Relaxed structures from a DFT study of interstitial Co in GaN (P63mc)

They can include metastable forms and reference structures, such as a clean host or a free molecule. Learned potentials proposed many of the starting structures, and made any amorphous part.

A periodic cell (CoGa78N78, charge +1, net moment 2 μB), relaxed in HSE06:
157
Lattice="11.1438 -2.7574 5.1846 -1.592 -8.2721 10.3692 6.3679 -5.5148 -10.3692" pbc="T T T"
N 7.961 -6.435 -8.412
Ga 6.372 -7.35 -7.782
N 4.775 -4.494 -5.864
N 6.37 -7.352 -5.808
N 9.554 -7.356 -5.823
N 12.735 -7.355 -5.825
Ga 6.518 -9.276 -5.283
Ga 4.776 -6.262 -5.282
Ga 7.973 -6.428 -5.177
Ga 11.147 -6.432 -5.185
Co 4.775 -8.274 -4.254
N 6.392 -9.204 -3.228
N 9.559 -9.191 -3.233
N 12.739 -9.19 -3.226
N 15.921 -9.183 -3.217
N 4.776 -6.409 -3.229
N 7.98 -6.424 -3.227
N 11.148 -6.433 -3.232
N 3.18 -3.673 -3.234
N 6.37 -3.677 -3.237
Ga 4.775 -10.17 -2.551
Ga 7.982 -10.124 -2.586
Ga 11.149 -10.113 -2.593
Ga 14.327 -10.108 -2.597
Ga 9.567 -7.353 -2.589
Ga 12.737 -7.349 -2.593
Ga 15.918 -7.32 -2.635
Ga 4.776 -4.573 -2.588
Ga 7.967 -4.584 -2.59
Ga 6.423 -7.322 -2.548
N 6.364 -12.87 -0.64
N 4.777 -10.112 -0.625
N 7.962 -10.113 -0.639
N 11.143 -10.113 -0.638
N 14.327 -10.109 -0.622
N 3.182 -7.354 -0.625
N 9.554 -7.353 -0.637
N 6.374 -7.35 -0.621
N 12.737 -7.349 -0.637
N 4.775 -4.6 -0.642
N 7.961 -4.596 -0.638
N 11.142 -4.594 -0.639
N 3.18 -1.839 -0.642
Ga 14.176 -12.034 -0.099
Ga 4.778 -11.956 0.001
Ga 7.949 -11.951 0.002
Ga 11.097 -11.948 -0.001
Ga 6.374 -9.193 0.005
Ga 9.55 -9.189 0.003
Ga 12.724 -9.184 0.008
Ga 4.776 -6.432 0.004
Ga 7.971 -6.429 0.013
Ga 11.141 -6.43 0.002
Ga 14.304 -6.396 0
Ga 3.188 -3.674 -0.008
Ga 6.366 -3.687 0.002
Ga 9.552 -3.679 0.001
Ga 1.592 -0.921 0
N 4.785 -11.943 1.947
N 11.134 -11.949 1.948
N 3.183 -9.195 1.949
N 1.593 -6.446 1.947
N 3.198 -3.674 1.943
N 9.55 -14.707 1.951
N 14.302 -11.963 1.955
N 7.957 -11.949 1.953
N 6.371 -9.189 1.953
N 9.547 -9.189 1.954
N 12.715 -9.18 1.958
N 4.778 -6.435 1.954
N 7.963 -6.433 1.961
N 11.14 -6.43 1.956
N 6.373 -3.68 1.953
N 9.55 -3.679 1.955
Ga 1.621 -4.61 2.548
Ga 6.37 -12.867 2.592
Ga 9.544 -12.871 2.593
Ga 12.71 -12.88 2.596
Ga 4.779 -10.104 2.585
Ga 7.959 -10.111 2.592
Ga 11.128 -10.112 2.594
Ga 14.274 -10.08 2.634
Ga 3.189 -7.359 2.585
Ga 6.372 -7.352 2.593
Ga 9.552 -7.352 2.598
Ga 12.728 -7.341 2.597
Ga 4.785 -4.597 2.588
Ga 7.962 -4.597 2.597
Ga 11.142 -4.594 2.596
Ga 3.186 -1.839 2.59
Ga 6.361 -1.844 2.592
N 6.369 -12.867 4.547
N 9.551 -12.869 4.545
N 12.731 -12.866 4.542
N 1.586 -10.09 4.541
N 4.785 -10.096 4.537
N 7.964 -10.111 4.544
N 11.141 -10.112 4.545
N 3.197 -7.364 4.537
N 6.376 -7.35 4.548
N 1.682 -4.644 4.504
N 4.8 -4.597 4.541
N 14.325 -15.623 4.551
N 9.555 -7.352 4.554
N 12.736 -7.353 4.551
N 7.969 -4.595 4.553
N 11.144 -4.595 4.553
Ga 12.728 -14.703 5.177
Ga 14.321 -11.954 5.186
Ga 4.801 -11.915 5.182
Ga 7.965 -11.947 5.184
Ga 11.139 -11.948 5.185
Ga 3.19 -9.194 5.18
Ga 6.376 -9.189 5.174
Ga 9.551 -9.191 5.185
Ga 12.726 -9.193 5.185
Ga 1.612 -6.471 5.181
Ga 4.78 -6.434 5.173
Ga 7.964 -6.432 5.185
Ga 11.145 -6.433 5.187
Ga 3.23 -3.674 5.185
Ga 6.381 -3.675 5.185
Ga 9.555 -3.675 5.187
N 12.726 -14.696 7.128
N 7.963 -11.945 7.137
N 11.14 -11.945 7.137
N 3.183 -9.194 7.133
N 6.366 -9.203 7.126
N 9.551 -9.188 7.142
N 1.59 -6.439 7.132
N 4.763 -6.431 7.126
N 7.954 -6.436 7.152
N 11.152 -6.437 7.152
Ga 6.341 -7.369 7.731
Ga 9.552 -12.866 7.776
Ga 12.731 -12.859 7.772
Ga 1.59 -10.106 7.775
Ga 4.772 -10.112 7.773
Ga 7.96 -10.11 7.775
Ga 11.142 -10.11 7.776
Ga 0.004 -7.364 7.778
Ga 3.18 -7.359 7.772
Ga 9.552 -7.355 7.771
N 4.76 -10.127 9.726
N 7.955 -10.109 9.731
N 11.143 -10.103 9.731
N 3.162 -7.36 9.724
N 6.278 -7.404 9.688
N 9.551 -7.35 9.747
Ga 11.136 -11.942 10.368
Ga 3.176 -9.196 10.367
Ga 6.345 -9.231 10.369
Ga 9.548 -9.201 10.376
N 11.141 -11.952 12.321
N 6.362 -9.197 12.32
N 9.548 -9.212 12.327
Ga 7.95 -10.121 12.965

A periodic cell (CoGa78N78, charge +2, net moment 3 μB), relaxed in HSE06:
157
Lattice="11.1438 -2.7574 5.1846 -1.592 -8.2721 10.3692 6.3679 -5.5148 -10.3692" pbc="T T T"
N 7.985 -6.42 -8.438
Ga 6.346 -7.363 -7.783
N 9.555 -7.358 -5.792
N 12.73 -7.35 -5.835
N 6.373 -7.345 -5.841
N 4.771 -4.596 -5.823
Ga 6.36 -9.185 -5.197
Ga 4.772 -6.433 -5.187
Ga 7.952 -6.441 -5.168
Ga 11.153 -6.436 -5.163
N 6.357 -9.176 -3.246
N 9.566 -9.186 -3.232
N 12.736 -9.19 -3.233
N 15.921 -9.188 -3.24
N 4.773 -6.429 -3.235
N 7.96 -6.439 -3.228
N 11.147 -6.431 -3.223
N 3.182 -3.671 -3.22
N 6.369 -3.691 -3.232
Ga 4.778 -10.104 -2.595
Ga 7.957 -10.067 -2.645
Ga 11.151 -10.111 -2.591
Ga 14.323 -10.114 -2.593
Ga 12.735 -7.355 -2.588
Ga 15.892 -7.353 -2.588
Ga 6.361 -7.342 -2.594
Ga 9.556 -7.347 -2.594
Ga 4.773 -4.597 -2.591
Ga 7.966 -4.603 -2.594
N 7.958 -9.993 -0.684
N 6.387 -12.88 -0.608
N 4.781 -10.112 -0.637
N 11.143 -10.116 -0.636
N 14.33 -10.112 -0.642
N 3.184 -7.352 -0.639
N 12.74 -7.356 -0.637
N 6.359 -7.329 -0.641
N 9.561 -7.338 -0.645
N 4.771 -4.582 -0.636
N 7.974 -4.609 -0.645
N 11.152 -4.593 -0.63
N 3.183 -1.808 -0.607
Ga 7.959 -11.755 -0.144
Ga 1.418 -1.017 -0.145
Ga 4.76 -11.94 0.011
Ga 11.16 -11.943 0.011
Ga 14.332 -11.946 -0.003
Ga 3.184 -9.187 0.004
Ga 9.584 -9.153 -0.003
Ga 12.743 -9.191 0
Ga 6.338 -9.146 0.001
Ga 4.766 -6.427 0.001
Ga 7.966 -6.438 -0.003
Ga 11.152 -6.433 -0.01
Ga 14.325 -6.435 0.004
Ga 3.179 -3.687 0.012
Ga 6.39 -3.722 -0.003
Co 7.959 -13.79 0.977
N 9.525 -14.69 1.934
N 7.96 -11.985 1.933
N 9.552 -9.205 1.946
N 11.137 -6.453 1.943
N 6.356 -3.675 1.946
N 9.532 -3.672 1.941
N 4.747 -11.935 1.961
N 11.171 -11.935 1.96
N 14.334 -11.947 1.951
N 3.179 -9.188 1.958
N 6.367 -9.201 1.95
N 12.742 -9.187 1.953
N 1.591 -6.439 1.957
N 4.775 -6.444 1.954
N 7.956 -6.438 1.95
N 3.181 -3.707 1.962
Ga 11.104 -4.619 2.535
Ga 12.761 -12.865 2.6
Ga 4.762 -10.092 2.602
Ga 7.96 -10.096 2.588
Ga 11.159 -10.092 2.599
Ga 14.331 -10.108 2.592
Ga 3.181 -7.353 2.599
Ga 6.367 -7.354 2.592
Ga 9.543 -7.36 2.588
Ga 12.735 -7.353 2.591
Ga 1.578 -4.616 2.601
Ga 4.783 -4.619 2.598
Ga 7.951 -4.602 2.587
Ga 6.385 -1.85 2.591
Ga 6.275 -12.817 2.675
Ga 9.645 -12.816 2.678
Ga 3.184 -1.943 2.676
N 14.329 -15.628 4.546
N 12.74 -12.867 4.55
N 7.961 -10.128 4.53
N 11.147 -10.111 4.548
N 6.364 -7.358 4.543
N 9.532 -7.376 4.54
N 12.734 -7.346 4.548
N 11.038 -4.656 4.497
N 4.771 -4.602 4.547
N 7.932 -4.602 4.538
N 6.364 -12.868 4.577
N 9.563 -12.863 4.582
N 1.595 -10.111 4.56
N 4.776 -10.113 4.554
N 3.184 -7.354 4.558
N 1.59 -4.594 4.554
Ga 12.732 -14.702 5.186
Ga 4.757 -11.948 5.197
Ga 7.961 -11.946 5.206
Ga 11.165 -11.938 5.213
Ga 3.185 -9.191 5.188
Ga 6.375 -9.193 5.174
Ga 9.55 -9.206 5.185
Ga 12.739 -9.193 5.188
Ga 11.116 -6.484 5.183
Ga 1.595 -6.433 5.188
Ga 4.778 -6.44 5.187
Ga 7.95 -6.44 5.182
Ga 3.188 -3.694 5.197
Ga 6.354 -3.679 5.185
Ga 9.494 -3.675 5.181
N 12.726 -14.703 7.136
N 7.963 -11.95 7.147
N 6.389 -9.189 7.124
N 9.559 -9.193 7.136
N 4.776 -6.437 7.147
N 7.96 -6.434 7.135
N 11.146 -6.432 7.133
N 11.148 -11.947 7.155
N 3.195 -9.196 7.161
N 1.592 -6.423 7.161
Ga 4.816 -10.128 7.724
Ga 9.558 -12.866 7.786
Ga 12.736 -12.868 7.788
Ga 1.592 -10.111 7.76
Ga 7.974 -10.11 7.777
Ga 11.146 -10.111 7.786
Ga -0.003 -7.351 7.76
Ga 6.374 -7.355 7.773
Ga 9.546 -7.357 7.775
Ga 3.188 -7.35 7.76
N 4.881 -10.166 9.685
N 7.987 -10.111 9.729
N 11.154 -10.109 9.744
N 6.365 -7.357 9.731
N 9.551 -7.353 9.727
N 3.163 -7.365 9.761
Ga 3.355 -9.287 10.226
Ga 7.963 -11.948 10.357
Ga 11.147 -11.948 10.37
Ga 6.424 -9.187 10.369
Ga 9.567 -9.188 10.371
N 11.133 -11.954 12.345
N 6.364 -9.188 12.32
N 9.553 -9.191 12.333
Ga 7.96 -10.113 12.96

A periodic cell (CoGa78N78, charge +1, net moment 2 μB), relaxed in HSE06:
157
Lattice="11.1438 -2.7574 5.1846 -1.592 -8.2721 10.3692 6.3679 -5.5148 -10.3692" pbc="T T T"
N 7.934 -6.448 -8.414
Ga 6.342 -7.366 -7.773
N 6.363 -7.352 -5.826
N 9.553 -7.355 -5.809
N 12.738 -7.356 -5.822
N 4.773 -4.598 -5.823
Ga 6.361 -9.189 -5.191
Ga 4.771 -6.434 -5.183
Ga 7.953 -6.439 -5.183
Ga 11.15 -6.436 -5.179
N 6.359 -9.181 -3.24
N 9.562 -9.186 -3.237
N 12.733 -9.192 -3.23
N 15.91 -9.192 -3.235
N 4.772 -6.431 -3.231
N 7.96 -6.438 -3.234
N 11.147 -6.432 -3.23
N 3.183 -3.674 -3.226
N 6.369 -3.689 -3.237
Ga 4.777 -10.107 -2.593
Ga 7.959 -10.078 -2.635
Ga 11.146 -10.111 -2.592
Ga 14.32 -10.114 -2.591
Ga 12.735 -7.354 -2.592
Ga 15.904 -7.355 -2.59
Ga 6.363 -7.345 -2.596
Ga 9.556 -7.348 -2.599
Ga 4.774 -4.596 -2.593
Ga 7.965 -4.602 -2.599
N 7.959 -10.009 -0.679
N 6.367 -12.867 -0.621
N 4.777 -10.107 -0.636
N 11.145 -10.11 -0.637
N 14.327 -10.112 -0.639
N 3.183 -7.351 -0.638
N 12.74 -7.354 -0.64
N 6.362 -7.332 -0.643
N 9.561 -7.339 -0.647
N 4.775 -4.589 -0.638
N 7.974 -4.608 -0.647
N 11.152 -4.593 -0.636
N 3.184 -1.836 -0.621
Ga 7.961 -11.777 -0.097
Ga 1.44 -1.005 -0.098
Ga 4.764 -11.941 0.008
Ga 11.158 -11.943 0.008
Ga 14.332 -11.947 0
Ga 3.182 -9.188 0.003
Ga 6.344 -9.154 0.001
Ga 9.577 -9.158 -0.001
Ga 12.741 -9.19 0
Ga 4.769 -6.428 0
Ga 7.966 -6.437 -0.004
Ga 11.152 -6.432 -0.01
Ga 14.327 -6.434 0.001
Ga 3.18 -3.687 0.008
Ga 6.388 -3.714 -0.002
Co 7.959 -13.789 0.93
N 9.555 -9.192 1.948
N 7.959 -6.438 1.95
N 11.142 -6.446 1.943
N 6.366 -3.682 1.948
N 9.539 -3.674 1.942
N 9.576 -14.719 1.957
N 4.756 -11.938 1.959
N 7.96 -11.925 1.957
N 11.164 -11.939 1.958
N 14.332 -11.948 1.954
N 3.18 -9.188 1.957
N 6.365 -9.188 1.952
N 12.739 -9.188 1.954
N 1.591 -6.437 1.956
N 4.774 -6.437 1.953
N 3.181 -3.698 1.959
Ga 11.117 -4.612 2.547
Ga 12.751 -12.868 2.597
Ga 6.314 -12.838 2.634
Ga 9.607 -12.837 2.637
Ga 4.769 -10.098 2.597
Ga 7.96 -10.088 2.597
Ga 11.152 -10.1 2.596
Ga 14.328 -10.109 2.593
Ga 3.182 -7.352 2.597
Ga 9.549 -7.355 2.589
Ga 12.736 -7.353 2.591
Ga 6.366 -7.349 2.592
Ga 1.582 -4.607 2.597
Ga 4.78 -4.607 2.594
Ga 7.956 -4.602 2.588
Ga 3.183 -1.898 2.634
Ga 6.391 -1.852 2.599
N 14.327 -15.628 4.547
N 12.738 -12.868 4.549
N 7.96 -10.115 4.543
N 11.145 -10.111 4.548
N 6.364 -7.354 4.543
N 9.536 -7.37 4.542
N 12.731 -7.352 4.547
N 4.772 -4.599 4.545
N 7.938 -4.603 4.541
N 11.054 -4.647 4.504
N 6.366 -12.869 4.561
N 9.558 -12.865 4.564
N 1.596 -10.11 4.555
N 4.777 -10.111 4.552
N 3.184 -7.353 4.554
N 1.589 -4.594 4.551
Ga 12.734 -14.704 5.188
Ga 4.767 -11.951 5.186
Ga 7.96 -11.947 5.19
Ga 11.155 -11.944 5.199
Ga 3.185 -9.191 5.188
Ga 6.372 -9.19 5.178
Ga 9.55 -9.202 5.187
Ga 12.736 -9.194 5.187
Ga 11.121 -6.474 5.185
Ga 1.596 -6.433 5.188
Ga 4.776 -6.436 5.186
Ga 7.952 -6.44 5.184
Ga 3.186 -3.684 5.186
Ga 6.357 -3.68 5.187
Ga 9.505 -3.677 5.184
N 12.731 -14.704 7.139
N 7.962 -11.95 7.14
N 11.148 -11.948 7.147
N 6.383 -9.189 7.128
N 9.557 -9.195 7.138
N 4.777 -6.435 7.143
N 7.958 -6.436 7.137
N 11.138 -6.44 7.136
N 3.192 -9.195 7.153
N 1.593 -6.426 7.153
Ga 4.805 -10.125 7.734
Ga 9.556 -12.867 7.778
Ga 12.737 -12.868 7.783
Ga 1.593 -10.113 7.772
Ga 7.969 -10.112 7.774
Ga 11.146 -10.112 7.783
Ga -0.001 -7.351 7.773
Ga 3.189 -7.351 7.773
Ga 6.37 -7.355 7.776
Ga 9.545 -7.36 7.777
N 4.866 -10.159 9.69
N 7.984 -10.112 9.726
N 11.153 -10.11 9.739
N 3.186 -7.352 9.747
N 6.371 -7.356 9.732
N 9.551 -7.355 9.729
Ga 3.335 -9.277 10.272
Ga 7.964 -11.949 10.358
Ga 11.148 -11.947 10.371
Ga 6.415 -9.19 10.37
Ga 9.565 -9.191 10.371
N 11.138 -11.952 12.337
N 6.375 -9.192 12.321
N 9.555 -9.191 12.328
Ga 7.965 -10.113 12.961
